Relaxed structures: Fd-3m ZnAl2O4(100) on F-43m NbFeSb(100)

1 cell of ZnAl2O4(100) on 2 of NbFeSb(100), with [01-1] along [001]; the film is strained by +3.7% and +3.7% in the plane and −3.6% along its normal. The learned potential PET-MAD placed the film on the substrate, for up to three pairs of terminations. DFT then relaxed up to 6 Å on each side of the interface, with the rest of the substrate held and the rest of the film rigid, and the same atoms of each slab alone.

The interface (18 Al, 16 Fe, 16 Nb, 36 O, 16 Sb and 9 Zn atoms), relaxed in r2SCAN+rVV10:
111
Lattice="4.1792 4.1792 0 -4.1792 4.1792 0 0 0 56" pbc="T T F"
Fe 2.088 4.177 7.256
Sb -3.957 4.183 8.257
Sb -0.227 4.181 8.256
Nb 2.089 2.289 8.573
Nb 2.086 6.068 8.577
Fe -0.003 2.09 9.935
Fe 0 6.269 9.936
Nb -4.173 4.179 11.348
Nb -0.007 4.179 11.349
Sb 2.089 2.095 11.433
Sb 2.09 6.265 11.435
Fe -2.09 4.179 12.873
Fe 2.09 4.179 12.873
Sb 0 0 14.35
Nb -2.09 2.09 14.35
Nb 2.09 2.09 14.35
Sb 0 4.179 14.35
Fe 0 2.09 15.828
Fe 0 6.269 15.828
Nb 0 0 17.305
Sb -2.09 2.09 17.305
Sb 2.09 2.09 17.305
Nb 0 4.179 17.305
Fe -2.09 4.179 18.783
Fe 2.09 4.179 18.783
Sb 0 0 20.261
Nb -2.09 2.09 20.261
Nb 2.09 2.09 20.261
Sb 0 4.179 20.261
Fe 0 2.09 21.738
Fe 0 6.269 21.738
Nb 0 0 23.216
Sb -2.09 2.09 23.216
Sb 2.09 2.09 23.216
Nb 0 4.179 23.216
Fe -2.09 4.179 24.693
Fe 2.09 4.179 24.693
Sb 0.067 4.161 26.111
Sb 4.113 4.187 26.127
Nb -2.099 2.184 26.257
Nb -2.087 6.16 26.255
Fe 0.018 6.259 27.597
Fe -0.012 2.083 27.718
Nb -0.627 4.224 28.875
Nb -3.597 4.262 28.936
Sb 2.214 2.573 29.197
Sb 1.996 5.999 29.264
O -0.207 4.039 30.949
Fe -2.058 4.702 30.886
O 0.182 0.436 30.978
Al 0.173 2.276 31.034
Zn 1.173 5.296 31.736
O 0.252 2.086 32.834
Al -4.07 4.256 32.829
O 2.343 4.116 32.882
O -2.186 4.445 32.859
Al -1.941 6.321 32.893
O 0.003 6.492 32.877
Zn -0.958 3.279 33.823
O -1.809 6.509 34.732
O -0.035 8.31 34.708
Al 2.21 4.28 34.773
O 0.27 4.424 34.845
O 2.071 6.229 34.844
Al 0.139 6.368 34.779
Zn -3.019 5.315 35.748
O 2.083 4.428 36.648
O 0.26 6.22 36.648
Al -1.963 2.189 36.718
Al 0.127 4.279 36.718
O -0.006 2.338 36.788
O -1.828 4.131 36.788
Zn -0.919 7.413 37.688
O -1.814 2.322 38.59
O -0.022 4.144 38.589
Al 0.126 2.188 38.659
Al -1.963 4.279 38.66
O -3.903 4.411 38.729
O -2.112 6.234 38.729
Zn 1.171 5.322 39.63
O 0.26 2.04 40.531
O -2.096 4.428 40.531
Al -4.053 4.279 40.601
Al -1.963 6.368 40.601
O 2.351 4.131 40.671
O -0.006 6.518 40.671
Zn -0.919 3.233 41.572
Al 2.216 4.279 42.543
Al 0.126 6.367 42.543
O -1.814 6.501 42.473
O -0.022 8.323 42.473
O 0.276 4.411 42.612
O 2.067 6.234 42.612
Zn -2.952 5.267 43.511
O 0.01 2.349 44.429
O 2.064 4.406 44.413
O 0.265 6.218 44.428
Al -1.965 2.195 44.482
Al 0.122 4.291 44.482
O -1.792 4.114 44.613
Zn -1.021 7.297 45.453
Al 0.211 2.12 46.202
O -1.715 2.241 46.327
O 0.141 0.258 46.419
O 0.077 4.072 46.443
O -2.176 6.107 46.468
Al -1.903 4.231 46.61
Zn 1.595 4.949 47.373
Al -4.087 4.108 48.186
O -2.42 3.884 48.315
O 2.716 4.385 48.732

The strained slab of Fd-3m ZnAl2O4(100) alone (18 Al, 36 O and 9 Zn atoms), relaxed in r2SCAN+rVV10:
63
Lattice="4.1792 4.1792 0 -4.1792 4.1792 0 0 0 32" pbc="T T F"
O 0.226 3.751 6.909
O -0.213 0.513 7.316
Al -0.022 2.182 7.428
Zn 0.781 4.87 8.268
Al -4.084 4.195 9.026
O 0.293 2.147 9.207
O -2.207 4.476 9.17
O -0.069 6.396 9.199
O 2.275 4.013 9.302
Al -2.022 6.266 9.43
Zn -1.02 3.313 10.178
O -0.031 8.267 11.016
Al 2.23 4.261 11.149
O 0.266 4.41 11.22
O 2.075 6.21 11.204
Al 0.146 6.352 11.151
O -1.796 6.471 11.201
Zn -3.054 5.25 12.122
O 2.092 4.409 13.02
O 0.269 6.201 13.02
Al -1.955 2.171 13.09
Al 0.135 4.26 13.09
O 0.003 2.32 13.159
O -1.819 4.113 13.16
Zn -0.91 7.394 14.06
Al 0.135 2.17 15.031
O -1.806 2.304 14.961
O -0.013 4.126 14.961
Al -1.954 4.261 15.032
O -3.895 4.393 15.101
O -2.103 6.216 15.101
Zn 1.18 5.304 16.002
O 0.269 2.022 16.903
O -2.087 4.409 16.903
O 2.36 4.113 17.043
Al -4.044 4.26 16.973
Al -1.955 6.35 16.973
O 0.003 6.499 17.043
Zn -0.91 3.215 17.944
O -1.806 6.483 18.845
O -0.013 8.305 18.845
Al 2.225 4.261 18.915
Al 0.135 6.349 18.915
O 0.284 4.393 18.985
O 2.076 6.216 18.984
Zn -2.943 5.248 19.883
O 0.019 2.33 20.801
O 2.073 4.388 20.785
O 0.274 6.199 20.8
Al -1.956 2.177 20.854
Al 0.131 4.273 20.854
O -1.783 4.096 20.985
Zn -1.013 7.278 21.825
Al 0.22 2.102 22.574
O -1.706 2.222 22.699
O 0.15 0.24 22.791
O 0.086 4.053 22.815
O -2.167 6.088 22.84
Al -1.895 4.212 22.982
Zn 1.603 4.931 23.744
Al -4.078 4.089 24.558
O -2.411 3.865 24.687
O 2.725 4.367 25.104

The interface (18 Al, 16 Fe, 16 Nb, 36 O, 16 Sb and 9 Zn atoms), relaxed in r2SCAN+rVV10:
111
Lattice="4.1792 4.1792 0 -4.1792 4.1792 0 0 0 56" pbc="T T F"
Fe 2.088 4.177 7.267
Sb -3.957 4.183 8.268
Sb -0.227 4.181 8.268
Nb 2.089 2.289 8.585
Nb 2.086 6.068 8.588
Fe -0.003 2.09 9.946
Fe 0 6.269 9.947
Sb 2.089 2.095 11.445
Nb -4.173 4.179 11.359
Nb -0.007 4.179 11.36
Sb 2.09 6.265 11.446
Fe -2.09 4.179 12.884
Fe 2.09 4.179 12.884
Sb 0 0 14.362
Nb -2.09 2.09 14.362
Nb 2.09 2.09 14.362
Sb 0 4.179 14.362
Fe 0 2.09 15.839
Fe 0 6.269 15.839
Nb 0 0 17.317
Sb -2.09 2.09 17.317
Sb 2.09 2.09 17.317
Nb 0 4.179 17.317
Fe -2.09 4.179 18.794
Fe 2.09 4.179 18.794
Sb 0 0 20.272
Nb -2.09 2.09 20.272
Nb 2.09 2.09 20.272
Sb 0 4.179 20.272
Fe 0 2.09 21.749
Fe 0 6.269 21.749
Nb 0 0 23.227
Sb -2.09 2.09 23.227
Sb 2.09 2.09 23.227
Nb 0 4.179 23.227
Fe -2.09 4.179 24.704
Fe 2.09 4.179 24.704
Nb -2.096 2.101 26.165
Sb 0.012 4.164 26.157
Sb 4.167 4.186 26.182
Nb -2.083 6.255 26.225
Fe -0.044 6.25 27.616
Fe 0.052 2.087 27.701
Nb -4.005 4.189 29.142
Nb -0.115 4.17 29.078
Sb 2.024 6.086 29.064
Sb 2.176 2.21 29.314
Fe -2.039 4.025 30.37
O -0.133 0.574 31.127
O -0.006 4.063 31.188
Al -0.412 2.298 31.296
Zn 2.87 3.468 31.984
O -2.129 4.296 32.98
Al -0.258 4.493 32.988
O -0.122 6.444 33.044
Al -2.384 2.481 33.137
O -0.448 2.472 33.077
O 1.71 4.646 33.098
Zn 0.835 1.251 33.977
O -0.119 4.626 34.882
O 1.64 6.434 34.948
O 1.951 2.517 35.026
O 3.766 4.315 35.036
Al 1.82 4.473 34.965
Al -0.3 6.552 34.976
Zn -1.302 3.446 35.937
O 1.957 4.337 36.837
O -0.43 6.693 36.838
Al -0.282 0.29 36.908
Al 1.808 2.38 36.907
O -0.132 2.248 36.977
O -2.519 4.605 36.978
Zn 0.763 5.514 37.878
O -0.149 0.439 38.779
O 1.673 2.231 38.779
Al -0.282 2.379 38.849
Al -2.371 4.469 38.849
O -2.239 2.529 38.919
O -0.416 4.321 38.919
Zn 2.851 3.424 39.82
O -0.43 2.514 40.721
O -2.222 4.337 40.721
Al -2.371 2.38 40.791
Al -0.282 4.469 40.791
O 1.66 4.605 40.861
O -0.132 6.427 40.861
Zn 0.763 1.335 41.761
Al 1.808 4.469 42.733
O -0.149 4.618 42.662
O 1.673 6.41 42.662
Al -0.282 6.559 42.733
O 1.94 2.529 42.802
O 3.764 4.321 42.802
Zn -1.32 3.419 43.664
O 1.944 4.335 44.619
O -0.422 6.694 44.614
O -0.154 2.213 44.687
Al 1.809 2.397 44.686
Al 3.9 4.454 44.684
O -2.504 4.613 44.68
Zn 0.674 5.443 45.645
Al -0.285 2.373 46.524
Al -2.313 4.483 46.503
O -0.071 0.45 46.551
O 1.642 2.23 46.581
O -0.487 4.2 46.612
O -2.256 2.548 46.831
Zn 2.907 3.445 47.908
Al 1.245 5.913 48.338
O -0.331 6.259 48.663
O 2.432 4.914 48.903

The strained slab of Fd-3m ZnAl2O4(100) alone (18 Al, 36 O and 9 Zn atoms), relaxed in r2SCAN+rVV10:
63
Lattice="4.1792 4.1792 0 -4.1792 4.1792 0 0 0 32" pbc="T T F"
O -0.658 1.279 6.699
O 0.385 4.175 7.508
Al -0.09 2.543 7.624
Zn 2.25 4.558 7.624
O -1.958 4.38 9.332
O -0.337 2.501 9.351
Al -0.115 4.722 9.369
O 1.863 4.83 9.516
O 0.089 6.571 9.49
Al -2.241 2.603 9.677
Zn 0.978 1.332 10.372
O 0.032 4.71 11.275
O 2.085 2.608 11.422
O 3.915 4.425 11.45
Al 1.972 4.56 11.367
O 1.816 6.535 11.442
Al -0.163 6.666 11.36
Zn -1.125 3.565 12.385
O 2.103 4.427 13.246
O -0.284 6.783 13.246
Al -0.136 0.38 13.316
Al 1.954 2.47 13.316
O 0.014 2.338 13.386
O -2.373 4.695 13.386
Zn 0.909 5.604 14.287
O -0.003 0.529 15.188
O 1.819 2.322 15.188
Al -0.136 2.47 15.258
O -2.092 2.619 15.328
O -0.27 4.411 15.328
Al -2.225 4.56 15.258
Zn 2.997 3.515 16.229
O -0.284 2.604 17.13
O -2.076 4.427 17.129
Al -2.225 2.47 17.199
Al -0.136 4.56 17.2
O 1.806 4.695 17.27
O 0.014 6.517 17.269
Zn 0.909 1.425 18.17
Al 1.954 4.56 19.141
O -0.003 4.708 19.071
O 1.819 6.501 19.071
Al -0.136 6.649 19.141
O 2.087 2.619 19.211
O 3.91 4.411 19.211
Zn -1.174 3.509 20.072
O 2.09 4.426 21.028
O -0.276 6.784 21.023
Al -0.133 0.365 21.092
O -0.008 2.303 21.096
Al 1.955 2.487 21.095
O -2.358 4.703 21.089
Zn 0.82 5.534 22.054
Al -0.139 2.463 22.933
Al -2.167 4.574 22.912
O 0.075 0.54 22.959
O 1.788 2.32 22.99
O -0.34 4.291 23.02
O -2.11 2.638 23.239
Zn 3.053 3.536 24.317
Al 1.392 6.004 24.746
O -0.185 6.349 25.071
O 2.578 5.005 25.311
